Relaxed crystal structures

Be2BPN4 (Pmn21), relaxed in r2SCAN:
{"group": "Pmn2_1", "cell": {"a": 5.382, "b": 4.797, "c": 4.474}, "sites": [["Be", "4b", 0.2498, 0.3323, 0], ["B", "2a", 0, 0.8374, 0.0036], ["P", "2a", 0, 0.1579, 0.5018], ["N", "4b", 0.2551, 0.3219, 0.3894], ["N", "2a", 0, 0.8426, 0.3585], ["N", "2a", 0, 0.1433, 0.8711]]}
